Relaxed crystal structures

Mg2BeN2 (R-3m), relaxed in r2SCAN:
{"group": "R-3m", "cell": {"a": 3.595, "c": 16.564}, "sites": [["Be", "3a", 0, 0, 0], ["N", "6c", 0, 0, 0.092], ["Mg", "6c", 0, 0, 0.2225]]}

Mg2ZnN2 (R-3m), relaxed in r2SCAN:
{"group": "R-3m", "cell": {"a": 3.605, "c": 18.295}, "sites": [["Zn", "3a", 0, 0, 0], ["N", "6c", 0, 0, 0.0994], ["Mg", "6c", 0, 0, 0.2175]]}

Mg2BeN2 (I4/mmm), relaxed in r2SCAN:
{"group": "I4/mmm", "cell": {"a": 3.902, "c": 9.258}, "sites": [["Mg", "4d", 0, 0.5, 0.25], ["Be", "2a", 0, 0, 0], ["N", "4e", 0, 0, 0.1648]]}

Mg3N2 (R-3m), relaxed in r2SCAN:
{"group": "R-3m", "cell": {"a": 3.607, "c": 19.244}, "sites": [["Mg", "3a", 0, 0, 0], ["N", "6c", 0, 0, 0.1007], ["Mg", "6c", 0, 0, 0.2141]]}

Mg2ZnN2 (P63/mmc), relaxed in r2SCAN:
{"group": "P6_3/mmc", "cell": {"a": 3.372, "c": 12.335}, "sites": [["N", "2a", 0, 0, 0], ["N", "2c", "1/3", "2/3", 0.25], ["Zn", "2b", 0, 0, 0.25], ["Mg", "4f", "1/3", "2/3", 0.08]]}

Mg2ZnN2 (P3m1), relaxed in r2SCAN:
{"group": "P3m1", "cell": {"a": 3.343, "c": 5.853}, "sites": [["Mg", "1a", 0, 0, 0], ["N", "1b", "1/3", "2/3", 0.276], ["N", "1c", "2/3", "1/3", 0.7984], ["Mg", "1b", "1/3", "2/3", 0.6601], ["Zn", "1c", "2/3", "1/3", 0.3374]]}
